Relaxed structures: P63/mcm Nb5N6(0001) on R-3m Pt3Te4(0001)

4 cells of Nb5N6(0001) on 7 of Pt3Te4(0001), with [1-210] along [41-50]; the film is strained by +1.7% and +1.7% in the plane and −1.1% along its normal. The learned potential PET-MAD placed the film on the substrate, for up to three pairs of terminations. DFT then relaxed up to 6 Å on each side of the interface, with the rest of the substrate held and the rest of the film rigid, and the same atoms of each slab alone.

The interface (72 N, 60 Nb, 21 Pt and 28 Te atoms), relaxed in r2SCAN+rVV10:
181
Lattice="-1.9985 10.3844 0 -7.9939 -6.923 0 0 0 40.32" pbc="T T F"
Te -8.005 -4.62 6.911
Te -6.007 -1.158 6.911
Te -2.01 -1.158 6.911
Te -8.005 2.303 6.911
Te -4.008 2.303 6.911
Te -6.007 5.765 6.911
Te -2.01 5.765 6.911
Pt -8.005 -2.314 8.315
Pt -4.008 -2.314 8.315
Pt -6.007 1.148 8.315
Pt -2.01 1.148 8.315
Pt -8.005 4.609 8.315
Pt -4.008 4.609 8.315
Pt -2.01 8.071 8.315
Te -6.007 -3.465 9.701
Te -8.005 -0.003 9.701
Te -4.008 -0.003 9.701
Te -0.011 -0.003 9.701
Te -6.007 3.458 9.701
Te -2.01 3.458 9.701
Te -4.008 6.92 9.701
Te -5.995 -1.151 12.305
Te -7.939 -4.608 12.386
Te -2.03 -1.098 12.38
Te -8.03 2.26 12.393
Te -4.006 2.336 12.37
Te -5.974 5.759 12.373
Te -2.027 5.758 12.386
Pt -8.004 -2.295 13.578
Pt -4.002 -2.312 13.58
Pt -5.996 1.158 13.575
Pt -1.984 1.22 13.596
Pt -7.955 4.574 13.595
Pt -4.003 4.616 13.645
Pt -2.069 8.072 13.605
Pt -7.992 -6.912 15.013
Pt -6.016 -3.516 15.008
Pt -3.943 0.021 15.01
Pt -8.045 0.053 15.016
Pt -5.985 3.438 15.111
Pt -1.983 3.494 15.113
Pt -4.021 6.928 15.122
Te -6 -1.151 16.003
Te -8.026 -4.671 16.33
Te -1.933 -1.136 16.321
Te -3.944 2.262 16.327
Te -8.039 2.371 16.348
Te -6.073 5.751 16.326
Te -1.978 5.842 16.352
Nb -2 2.392 18.627
Nb -6.968 4.078 18.629
Nb -3.017 7.538 18.629
Nb -5.995 -1.098 18.728
N -1.671 0.759 19.607
N -0.742 3.485 19.649
N -8.545 4.611 19.61
N -4.595 8.079 19.65
N -1.771 8.64 19.611
N -5.654 -2.749 19.664
N -7.593 -0.569 19.668
N -4.734 0.02 19.667
N -6.647 2.442 19.653
N -3.585 2.913 19.672
N -5.726 5.192 19.674
N -2.677 5.905 19.678
Nb -8.256 -5.136 20.93
Nb -5.355 -4.508 20.94
Nb -1.37 -1.037 20.93
Nb -9.27 0.052 20.946
Nb -3.362 1.16 20.941
Nb -8.36 2.875 20.932
Nb -7.371 -2.32 20.965
Nb -4.248 -1.682 20.965
Nb -6.364 0.705 20.965
Nb -5.263 3.515 20.954
Nb -2.365 4.151 20.951
Nb -4.362 6.342 20.953
N -6.651 -5.752 22.246
N -1.643 0.668 22.247
N -5.642 -2.803 22.274
N -2.648 -2.28 22.268
N -7.656 -0.554 22.273
N -4.696 0.066 22.277
N -6.651 2.395 22.272
N -3.652 2.903 22.274
N -0.701 3.516 22.272
N -5.703 5.255 22.277
N -2.644 5.859 22.277
N -1.707 8.718 22.251
Nb -6 -1.092 23.427
Nb -1.998 2.366 23.431
Nb -7.006 4.096 23.428
Nb -3.004 7.568 23.43
Nb -4.006 -3.4 23.536
Nb -0.012 0.061 23.512
Nb -5.006 1.796 23.535
Nb -1.011 5.253 23.536
N -5.288 -4.576 24.747
N -7.337 -2.202 24.748
N -4.372 -1.701 24.747
N -1.291 -1.115 24.747
N -6.287 0.616 24.747
N -3.34 1.259 24.748
N -0.375 1.76 24.747
N -8.336 2.99 24.748
N -5.371 3.491 24.747
N -2.29 4.078 24.747
N -4.339 6.452 24.748
N -1.374 6.953 24.747
Nb -6.676 -5.662 26.067
Nb -8.615 -3.417 26.067
Nb -5.701 -2.861 26.066
Nb -2.679 -2.201 26.067
Nb -7.675 -0.47 26.067
Nb -4.618 0.044 26.067
Nb -1.704 0.6 26.066
Nb -9.614 1.775 26.067
Nb -6.701 2.331 26.066
Nb -3.678 2.991 26.067
Nb -5.617 5.236 26.067
Nb -2.704 5.793 26.066
N -5.288 -4.575 27.386
N -7.336 -2.203 27.385
N -4.373 -1.701 27.386
N -1.292 -1.114 27.386
N -6.288 0.617 27.386
N -3.339 1.258 27.385
N -0.376 1.76 27.386
N -8.335 2.989 27.385
N -5.372 3.491 27.386
N -2.291 4.079 27.386
N -4.338 6.45 27.385
N -1.375 6.953 27.386
Nb -7.994 -6.865 28.639
Nb -3.997 -3.404 28.639
Nb -8.994 -1.673 28.639
Nb -5.997 -1.096 28.637
Nb -4.997 1.788 28.639
Nb -2 2.366 28.637
Nb -6.996 4.096 28.637
Nb -2.999 7.558 28.637
N -5.639 -2.787 29.894
N -7.64 -0.561 29.896
N -4.714 0.063 29.896
N -1.642 0.674 29.894
N -6.638 2.405 29.894
N -3.643 2.901 29.896
N -0.717 3.524 29.896
N -8.64 4.631 29.896
N -5.714 5.255 29.896
N -2.641 5.867 29.894
N -4.643 8.093 29.896
N -1.717 8.717 29.896
Nb -8.262 -5.14 31.197
Nb -5.357 -4.494 31.197
Nb -7.369 -2.3 31.197
Nb -4.265 -1.679 31.197
Nb -1.36 -1.033 31.197
Nb -9.261 0.052 31.197
Nb -6.356 0.698 31.197
Nb -3.372 1.162 31.197
Nb -8.368 2.893 31.197
Nb -5.264 3.514 31.197
Nb -2.359 4.16 31.197
Nb -4.371 6.354 31.197
N -5.665 -2.757 32.53
N -7.6 -0.547 32.537
N -4.723 0.023 32.531
N -1.668 0.705 32.53
N -6.665 2.435 32.53
N -3.603 2.915 32.537
N -0.726 3.485 32.531
N -8.6 4.646 32.537
N -5.723 5.215 32.531
N -2.668 5.897 32.53
N -4.603 8.107 32.537
N -1.726 8.677 32.531
Nb -5.995 -1.095 33.4
Nb -1.998 2.366 33.4
Nb -6.995 4.097 33.4
Nb -2.998 7.558 33.4

The strained slab of P63/mcm Nb5N6(0001) alone (72 N and 60 Nb atoms), relaxed in r2SCAN+rVV10:
132
Lattice="-1.9985 10.3844 0 -7.9939 -6.923 0 0 0 28" pbc="T T F"
Nb -5.995 -1.09 6.645
Nb -1.998 2.372 6.645
Nb -6.995 4.102 6.645
Nb -2.998 7.564 6.645
N -5.657 -2.751 7.544
N -7.603 -0.551 7.543
N -4.724 0.032 7.543
N -1.66 0.711 7.544
N -6.656 2.442 7.544
N -3.606 2.911 7.543
N -0.727 3.493 7.543
N -8.602 4.642 7.543
N -5.724 5.224 7.543
N -2.66 5.903 7.544
N -4.605 8.103 7.543
N -1.727 8.685 7.543
Nb -8.247 -5.133 8.872
Nb -5.362 -4.483 8.871
Nb -7.366 -2.308 8.873
Nb -4.25 -1.672 8.872
Nb -1.365 -1.022 8.871
Nb -9.246 0.059 8.872
Nb -6.361 0.709 8.871
Nb -3.369 1.153 8.873
Nb -8.365 2.884 8.873
Nb -5.249 3.521 8.872
Nb -2.364 4.171 8.871
Nb -4.368 6.346 8.873
N -6.636 -5.748 10.183
N -5.637 -2.773 10.182
N -2.639 -2.286 10.183
N -7.636 -0.555 10.183
N -4.711 0.065 10.182
N -1.64 0.688 10.182
N -6.636 2.419 10.182
N -3.639 2.906 10.183
N -0.714 3.527 10.182
N -5.71 5.257 10.182
N -2.639 5.88 10.182
N -1.713 8.719 10.182
Nb -5.999 -1.081 11.389
Nb -2.002 2.38 11.389
Nb -6.998 4.111 11.389
Nb -3.001 7.572 11.389
Nb -8.005 -6.855 11.469
Nb -4.008 -3.393 11.469
Nb -9.005 -1.662 11.469
Nb -5.008 1.799 11.469
N -5.285 -4.57 12.681
N -7.334 -2.196 12.681
N -4.369 -1.695 12.681
N -1.288 -1.108 12.681
N -6.284 0.623 12.681
N -3.337 1.266 12.681
N -0.372 1.767 12.681
N -8.333 2.997 12.681
N -5.368 3.497 12.681
N -2.287 4.084 12.681
N -4.336 6.458 12.681
N -1.371 6.959 12.681
Nb -6.673 -5.656 14.001
Nb -8.612 -3.411 14.001
Nb -5.699 -2.855 14
Nb -2.676 -2.195 14.001
Nb -7.672 -0.464 14.001
Nb -4.615 0.05 14.001
Nb -1.702 0.607 14
Nb -9.611 1.781 14.001
Nb -6.698 2.338 14
Nb -3.675 2.998 14.001
Nb -5.614 5.243 14.001
Nb -2.701 5.799 14
N -5.286 -4.569 15.32
N -7.333 -2.197 15.319
N -4.37 -1.695 15.319
N -1.289 -1.107 15.32
N -6.285 0.624 15.32
N -3.336 1.265 15.319
N -0.373 1.767 15.319
N -8.332 2.995 15.319
N -5.369 3.498 15.319
N -2.288 4.085 15.32
N -4.335 6.457 15.319
N -1.372 6.959 15.319
Nb -7.992 -6.859 16.573
Nb -3.995 -3.398 16.573
Nb -8.991 -1.667 16.573
Nb -5.994 -1.089 16.57
Nb -4.994 1.795 16.573
Nb -1.997 2.372 16.57
Nb -6.993 4.103 16.57
Nb -2.996 7.564 16.57
N -6.638 -5.747 17.83
N -5.636 -2.781 17.827
N -2.641 -2.285 17.83
N -7.638 -0.554 17.83
N -4.712 0.069 17.829
N -1.639 0.681 17.827
N -6.635 2.411 17.827
N -3.641 2.907 17.83
N -0.715 3.531 17.829
N -5.711 5.262 17.829
N -2.639 5.873 17.827
N -1.714 8.723 17.829
Nb -8.259 -5.134 19.131
Nb -5.354 -4.488 19.131
Nb -7.366 -2.293 19.131
Nb -4.262 -1.672 19.131
Nb -1.357 -1.026 19.131
Nb -9.259 0.059 19.131
Nb -6.353 0.704 19.131
Nb -3.369 1.168 19.131
Nb -8.365 2.899 19.131
Nb -5.262 3.52 19.131
Nb -2.357 4.166 19.131
Nb -4.368 6.361 19.131
N -5.662 -2.75 20.464
N -7.598 -0.54 20.47
N -4.721 0.029 20.465
N -1.666 0.711 20.464
N -6.662 2.442 20.464
N -3.601 2.921 20.47
N -0.724 3.491 20.465
N -8.597 4.652 20.47
N -5.72 5.222 20.465
N -2.665 5.903 20.464
N -4.6 8.113 20.47
N -1.723 8.683 20.465
Nb -5.992 -1.089 21.334
Nb -1.996 2.373 21.334
Nb -6.992 4.103 21.334
Nb -2.995 7.565 21.334

The interface (72 N, 60 Nb, 21 Pt and 28 Te atoms), relaxed in r2SCAN+rVV10:
181
Lattice="-1.9985 10.3844 0 -7.9939 -6.923 0 0 0 40.32" pbc="T T F"
Te -7.992 -4.618 6.93
Te -5.994 -1.156 6.93
Te -1.997 -1.156 6.93
Te -7.992 2.305 6.93
Te -3.995 2.305 6.93
Te -5.994 5.767 6.93
Te -1.997 5.767 6.93
Pt -7.992 -2.31 8.133
Pt -3.995 -2.31 8.133
Pt -5.993 1.151 8.133
Pt -1.996 1.151 8.133
Pt -7.992 4.613 8.133
Pt -3.995 4.613 8.133
Pt -1.996 8.074 8.133
Pt -5.992 -3.463 9.606
Pt -7.99 -0.001 9.606
Pt -3.993 -0.001 9.606
Pt -9.989 3.46 9.606
Pt -5.992 3.46 9.606
Pt -1.995 3.46 9.606
Pt -3.993 6.922 9.606
Te -7.989 -4.615 10.835
Te -5.991 -1.153 10.835
Te -1.994 -1.153 10.835
Te -7.989 2.308 10.835
Te -3.992 2.308 10.835
Te -5.991 5.77 10.835
Te -1.994 5.77 10.835
Te -8.047 -2.331 13.397
Te -3.954 -2.298 13.377
Te -6.031 1.226 13.375
Te -1.983 1.171 13.431
Te -8.034 4.631 13.423
Te -4.007 4.647 13.442
Te -1.994 8.118 13.418
Pt -6.038 -3.473 14.78
Pt -3.979 0.029 14.768
Pt -0.008 0.028 14.844
Pt -8.03 0.058 14.784
Pt -6.023 3.505 14.81
Pt -2.014 3.486 14.833
Pt -3.989 6.948 14.812
Te -6.01 -1.132 15.995
Te -3.961 2.296 16.233
Te -8.082 -4.648 16.344
Te -1.958 -1.176 16.252
Te -7.998 2.428 16.296
Te -6.104 5.762 16.255
Te -2.008 5.889 16.296
Nb -2.183 2.465 18.638
Nb -7.208 4.221 18.643
Nb -3.171 7.676 18.644
Nb -6.193 -0.976 18.726
N -5.536 -4.524 19.64
N -3.434 1.372 19.643
N -5.623 3.692 19.614
N -2.526 4.104 19.619
N -4.431 6.576 19.62
N -7.454 -2.091 19.659
N -4.599 -1.508 19.655
N -1.518 -1.075 19.659
N -6.528 0.677 19.658
N -0.607 1.945 19.674
N -8.458 3.115 19.665
N -1.595 7.152 19.653
Nb -2.922 -2.13 20.947
Nb -6.829 2.433 20.945
Nb -3.929 3.067 20.936
Nb -5.822 5.432 20.935
Nb -2.826 5.884 20.941
Nb -6.926 -5.589 20.953
Nb -5.824 -2.78 20.961
Nb -7.937 -0.391 20.967
Nb -4.814 0.249 20.962
Nb -1.825 0.695 20.952
Nb -0.833 3.693 20.951
Nb -1.828 8.889 20.953
N -5.54 -4.472 22.268
N -7.486 -2.136 22.275
N -4.533 -1.518 22.269
N -1.549 -1.012 22.271
N -6.545 0.728 22.273
N -3.487 1.334 22.269
N -0.541 1.945 22.275
N -8.481 3.058 22.276
N -5.536 3.678 22.252
N -2.55 4.183 22.257
N -4.486 6.518 22.258
N -1.544 7.133 22.271
Nb -6.183 -0.978 23.436
Nb -2.192 2.483 23.437
Nb -7.179 4.217 23.436
Nb -3.185 7.671 23.44
Nb -7.183 -3.865 23.539
Nb -3.183 -0.403 23.537
Nb -8.181 1.328 23.54
Nb -4.185 4.79 23.517
N -5.901 -2.686 24.75
N -4.851 0.132 24.75
N -1.904 0.776 24.75
N -6.9 2.507 24.75
N -0.855 3.593 24.75
N -5.851 5.324 24.75
N -2.903 5.968 24.75
N -1.854 8.785 24.75
N -6.818 -5.56 24.75
N -2.821 -2.099 24.75
N -7.817 -0.368 24.75
N -3.82 3.093 24.75
Nb -5.487 -4.402 26.07
Nb -7.57 -2.114 26.069
Nb -4.513 -1.6 26.07
Nb -1.49 -0.94 26.07
Nb -6.486 0.791 26.07
Nb -3.573 1.347 26.069
Nb -0.515 1.862 26.07
Nb -8.569 3.078 26.069
Nb -5.512 3.593 26.07
Nb -2.489 4.252 26.07
Nb -4.572 6.54 26.069
Nb -1.515 7.054 26.07
N -6.819 -5.562 27.388
N -5.901 -2.685 27.388
N -2.822 -2.1 27.388
N -7.818 -0.37 27.388
N -4.851 0.133 27.389
N -1.904 0.777 27.388
N -6.9 2.507 27.388
N -3.821 3.092 27.388
N -0.854 3.594 27.389
N -5.85 5.325 27.389
N -2.903 5.969 27.388
N -1.853 8.787 27.389
Nb -7.188 -3.861 28.641
Nb -6.189 -0.976 28.639
Nb -3.191 -0.4 28.641
Nb -8.188 1.331 28.641
Nb -2.192 2.486 28.639
Nb -7.188 4.217 28.639
Nb -4.191 4.793 28.641
Nb -3.191 7.678 28.639
N -5.548 -4.477 29.899
N -7.475 -2.131 29.896
N -4.544 -1.507 29.898
N -1.551 -1.015 29.899
N -6.548 0.715 29.899
N -3.478 1.33 29.896
N -0.547 1.955 29.898
N -8.474 3.061 29.896
N -5.544 3.685 29.898
N -2.55 4.177 29.899
N -4.477 6.523 29.896
N -1.547 7.147 29.898
Nb -6.918 -5.582 31.2
Nb -5.828 -2.767 31.2
Nb -2.921 -2.12 31.2
Nb -7.917 -0.39 31.2
Nb -4.815 0.233 31.2
Nb -1.831 0.695 31.2
Nb -6.827 2.426 31.2
Nb -3.92 3.072 31.2
Nb -0.818 3.694 31.2
Nb -5.814 5.425 31.2
Nb -2.83 5.887 31.2
Nb -1.817 8.886 31.2
N -5.516 -4.505 32.539
N -7.462 -2.093 32.533
N -4.583 -1.519 32.534
N -1.519 -1.043 32.539
N -6.515 0.688 32.539
N -3.465 1.368 32.533
N -0.587 1.942 32.534
N -8.461 3.099 32.533
N -5.583 3.673 32.534
N -2.518 4.149 32.539
N -4.464 6.56 32.533
N -1.586 7.135 32.534
Nb -6.188 -0.977 33.403
Nb -2.191 2.485 33.403
Nb -7.187 4.216 33.403
Nb -3.19 7.677 33.403
